Relaxed surfaces of CsC8 (P6222)

Miller indices refer to the conventional cell with roughly a = 4.9 Å, c = 17.8 Å. A slab's termination, or an adsorbate's site, needn't be the most stable one. Unless it was free, the lattice is the bulk crystal's, which may come from another functional.

A (0001) slab with Cs beyond the crystal's formula (24 C and 4 Cs atoms), relaxed in r2SCAN+rVV10:
28
Lattice="4.9444 0 0 -2.4722 4.282 0 0 0 34.1464" pbc="T T F"
Cs -1.236 2.141 8.204
C 1.237 0.713 11.121
C 3.708 0.714 11.149
C 2.473 1.427 11.149
C 0 2.855 11.149
C -1.236 3.568 11.149
C 1.235 3.569 11.121
C 0 1.428 11.178
C 2.473 2.854 11.178
Cs 2.472 0 14.11
C 0.001 1.428 17.046
C 2.471 2.854 17.046
C 1.237 0.714 17.073
C 3.708 0.713 17.101
C 2.472 1.427 17.073
C 0.001 2.855 17.073
C -1.235 3.569 17.101
C 1.236 3.568 17.073
Cs 1.236 2.141 20.037
C 1.236 0.715 23.026
C 3.708 0.714 22.968
C 0 1.428 22.997
C 2.472 1.428 22.997
C 0 2.854 22.997
C 2.472 2.854 22.997
C -1.236 3.568 22.968
C 1.236 3.567 23.026
Cs -1.236 2.141 25.942

A (0001) slab (64 C and 8 Cs atoms), relaxed in r2SCAN+rVV10:
72
Lattice="4.9444 0 0 0 8.564 0 0 0 40.0685" pbc="T T F"
Cs 3.708 6.423 8.206
C 1.236 0.716 11.138
C 3.708 0.717 11.109
C 0 1.429 11.107
C 2.472 1.429 11.107
C 0 2.853 11.107
C 2.472 2.853 11.107
C 1.236 3.566 11.138
C 3.708 3.565 11.109
C 1.236 4.994 11.119
C 0.001 5.709 11.144
C 2.471 5.709 11.144
C 0.001 7.137 11.144
C 2.471 7.137 11.144
C 1.236 7.852 11.119
C 3.708 4.993 11.168
C 3.708 7.853 11.168
Cs 3.708 2.141 14.107
Cs 1.236 6.423 14.125
C 1.237 0.713 17.043
C 1.235 3.569 17.043
C 3.709 4.995 17.045
C 3.708 7.851 17.045
C 3.708 0.714 17.071
C 2.473 1.427 17.07
C 4.944 1.428 17.098
C 2.473 2.854 17.098
C 4.944 2.855 17.07
C 3.709 3.568 17.071
C 1.236 4.996 17.074
C 0.001 5.709 17.075
C 2.471 5.71 17.102
C 0.001 7.136 17.102
C 2.472 7.137 17.075
C 1.237 7.85 17.074
Cs 2.473 0 20.034
Cs 4.944 4.282 20.034
C 1.237 0.714 22.994
C 3.708 0.713 23.024
C 0.001 1.428 22.966
C 2.472 1.427 22.994
C 0.001 2.855 22.994
C 2.471 2.854 22.966
C 1.236 3.568 22.994
C 3.709 3.569 23.024
C 1.235 4.995 23.025
C 3.709 4.996 22.997
C 2.473 5.71 22.97
C 4.944 5.71 22.998
C 2.473 7.137 22.998
C 4.944 7.136 22.97
C 1.237 7.851 23.025
C 3.708 7.85 22.997
Cs 1.236 2.141 25.944
Cs 3.708 6.423 25.961
C 1.236 0.712 28.949
C 3.708 0.711 28.901
C 0.001 1.427 28.924
C 2.471 1.427 28.924
C 0.001 2.855 28.924
C 2.471 2.855 28.924
C 1.236 3.57 28.949
C 3.708 3.571 28.901
C 1.236 4.998 28.931
C 1.236 7.848 28.931
C 3.708 4.999 28.96
C 0 5.711 28.962
C 2.472 5.711 28.962
C 0 7.135 28.962
C 2.472 7.135 28.962
C 3.708 7.847 28.96
Cs 3.708 2.141 31.863

A (0001) slab with C8 beyond the crystal's formula (32 C and 3 Cs atoms), relaxed in r2SCAN+rVV10:
35
Lattice="4.9444 0 0 -2.4722 4.282 0 0 0 34.2036" pbc="T T F"
C 1.237 0.713 8.166
C 3.708 0.713 8.166
C 0 1.427 8.183
C 2.472 1.427 8.166
C 0 2.855 8.166
C 2.472 2.855 8.183
C -1.236 3.569 8.166
C 1.236 3.569 8.166
Cs 2.472 0 11.191
C 1.237 0.714 14.141
C 0.001 1.428 14.109
C 2.472 1.427 14.141
C 0.001 2.855 14.141
C 2.472 2.854 14.109
C 1.235 3.568 14.141
C 3.707 0.713 14.168
C -1.235 3.569 14.168
Cs 1.236 2.141 17.102
C 3.708 0.715 20.035
C -1.236 3.567 20.035
C 1.236 0.714 20.094
C 0 1.428 20.063
C 2.473 1.428 20.063
C 0 2.854 20.063
C 2.473 2.854 20.063
C 1.236 3.568 20.094
Cs -1.236 2.141 23.013
C 1.236 0.714 26.02
C 3.708 0.714 26.037
C 0 1.428 26.037
C 2.473 1.428 26.038
C 0 2.854 26.038
C 2.473 2.854 26.037
C -1.236 3.568 26.037
C 1.236 3.568 26.02

A (0001) slab with Cs4 beyond the crystal's formula (48 C and 10 Cs atoms), relaxed in r2SCAN+rVV10:
58
Lattice="4.9444 0 0 0 8.564 0 0 0 45.9906" pbc="T T F"
Cs 1.236 6.423 9.654
Cs 2.532 0.032 14.132
Cs 4.885 4.25 14.132
C 0.001 1.428 17.045
C 2.472 2.854 17.045
C 2.473 5.71 17.043
C 0 7.136 17.043
C 1.237 0.713 17.072
C 3.708 0.713 17.104
C 2.472 1.427 17.076
C 0.001 2.855 17.076
C 1.235 3.569 17.072
C 3.709 3.569 17.104
C 1.235 4.995 17.096
C 3.709 4.996 17.075
C 4.944 5.71 17.07
C 2.473 7.136 17.07
C 1.237 7.851 17.096
C 3.708 7.85 17.075
Cs 1.236 2.141 20.035
Cs 3.708 6.423 20.034
C 1.236 0.714 23.023
C 3.708 0.714 22.968
C 0 1.428 22.995
C 2.472 1.428 22.995
C 0 2.854 22.995
C 2.472 2.854 22.995
C 1.236 3.568 23.023
C 3.708 3.568 22.968
C 1.236 4.996 22.968
C 3.708 4.996 23.023
C 0 5.71 22.995
C 2.472 5.71 22.995
C 0 7.136 22.995
C 2.472 7.136 22.995
C 1.236 7.85 22.968
C 3.708 7.85 23.023
Cs 3.708 2.141 25.956
Cs 1.236 6.423 25.956
C 1.237 0.713 28.886
C 3.707 0.713 28.919
C 2.473 1.427 28.914
C 4.944 1.428 28.946
C 2.473 2.854 28.946
C 4.944 2.855 28.914
C 1.236 3.569 28.886
C 3.709 3.569 28.919
C 1.236 4.996 28.916
C 3.709 4.995 28.894
C 0.001 5.71 28.92
C 2.472 5.71 28.947
C 0 7.136 28.947
C 2.471 7.136 28.92
C 1.237 7.85 28.916
C 3.708 7.851 28.894
Cs 2.413 0.032 31.859
Cs 0.06 4.25 31.859
Cs 3.708 6.423 36.337

A (0001) slab with Cs3 beyond the crystal's formula (24 C and 6 Cs atoms), relaxed in r2SCAN+rVV10:
30
Lattice="4.9444 0 0 -2.4722 4.282 0 0 0 45.9906" pbc="T T F"
Cs 2.472 0 9.355
Cs 1.236 2.141 14.104
C 3.708 0.715 17.044
C -1.236 3.567 17.044
C 1.236 0.714 17.098
C 0 1.428 17.07
C 2.473 1.428 17.07
C 0 2.854 17.07
C 2.473 2.854 17.07
C 1.236 3.568 17.098
Cs -1.236 2.141 20.033
C 1.237 0.713 22.967
C 3.708 0.714 22.995
C -0.001 1.428 23.023
C 2.473 1.427 22.995
C -0.001 2.855 22.995
C 2.473 2.854 23.023
C -1.236 3.568 22.995
C 1.235 3.569 22.967
Cs 2.472 0 25.958
C 1.237 0.714 28.921
C 3.707 0.713 28.947
C 0.001 1.428 28.892
C 2.472 1.427 28.921
C 0 2.855 28.921
C 2.472 2.854 28.892
C -1.235 3.569 28.947
C 1.235 3.568 28.921
Cs 1.236 2.141 31.887
Cs -1.236 2.141 36.635

A (0001) slab with C32 beyond the crystal's formula (96 C and 8 Cs atoms), relaxed in r2SCAN+rVV10:
104
Lattice="4.9444 0 0 0 8.564 0 0 0 46.0479" pbc="T T F"
C 1.236 0.712 8.119
C 3.708 0.712 8.133
C 2.473 1.426 8.114
C 4.944 1.426 8.114
C 2.473 2.856 8.114
C 4.944 2.856 8.114
C 1.236 3.57 8.119
C 3.708 3.57 8.133
C 1.236 4.998 8.149
C 1.236 7.848 8.149
C 3.708 4.998 8.154
C 0 5.709 8.16
C 2.472 5.709 8.16
C 0 7.137 8.16
C 2.472 7.137 8.16
C 3.708 7.848 8.154
Cs 1.236 2.141 11.138
C 3.708 0.712 14.114
C 2.474 1.427 14.135
C 4.943 1.427 14.135
C 2.474 2.855 14.135
C 4.943 2.855 14.135
C 3.708 3.57 14.114
C 1.236 4.999 14.1
C 3.708 4.998 14.123
C 0.001 5.711 14.092
C 2.472 5.711 14.092
C 0.001 7.135 14.092
C 2.471 7.135 14.092
C 1.236 7.847 14.1
C 3.708 7.848 14.123
C 1.236 0.71 14.156
C 1.236 3.572 14.156
Cs 3.708 2.141 17.116
Cs 1.236 6.423 17.095
C 1.237 0.713 20.033
C 1.235 3.569 20.033
C 3.709 4.995 20.031
C 3.708 7.851 20.031
C 3.708 0.713 20.063
C 2.473 1.428 20.064
C 4.944 1.428 20.092
C 2.473 2.854 20.092
C 4.944 2.854 20.064
C 3.709 3.569 20.063
C 1.236 4.996 20.059
C 0.001 5.709 20.058
C 2.471 5.71 20.085
C 0.001 7.136 20.085
C 2.472 7.137 20.058
C 1.237 7.85 20.059
Cs 0 4.284 23.024
Cs 2.472 8.562 23.024
C 1.237 0.713 25.985
C 3.708 0.713 26.014
C 0.001 1.428 25.956
C 2.472 1.428 25.984
C 0.001 2.854 25.984
C 2.471 2.854 25.956
C 1.235 3.569 25.985
C 3.709 3.569 26.014
C 1.235 4.995 26.017
C 3.709 4.996 25.989
C 2.473 5.71 25.963
C 4.944 5.709 25.99
C 2.473 7.137 25.99
C 4.944 7.136 25.963
C 1.237 7.851 26.017
C 3.708 7.85 25.989
Cs 1.236 2.141 28.932
Cs 3.708 6.423 28.953
C 1.236 0.712 31.934
C 3.708 0.71 31.892
C 0.001 1.427 31.913
C 2.471 1.427 31.913
C 0.002 2.855 31.913
C 2.471 2.855 31.913
C 1.236 3.57 31.934
C 3.708 3.572 31.892
C 1.236 4.998 31.925
C 3.708 4.999 31.948
C 1.236 7.848 31.925
C 3.708 7.847 31.948
C 2.473 5.711 31.955
C 4.944 5.711 31.956
C 2.473 7.135 31.956
C 4.944 7.135 31.955
Cs 3.708 2.141 34.91
C 1.236 0.712 37.915
C 3.708 0.712 37.929
C 0.001 1.426 37.933
C 2.472 1.426 37.934
C 0.001 2.856 37.934
C 2.472 2.856 37.933
C 1.236 3.57 37.915
C 3.708 3.57 37.929
C 1.236 4.998 37.894
C 3.708 4.998 37.899
C 0 5.709 37.888
C 2.472 5.709 37.887
C 0 7.137 37.887
C 2.472 7.137 37.888
C 1.236 7.848 37.894
C 3.708 7.848 37.899
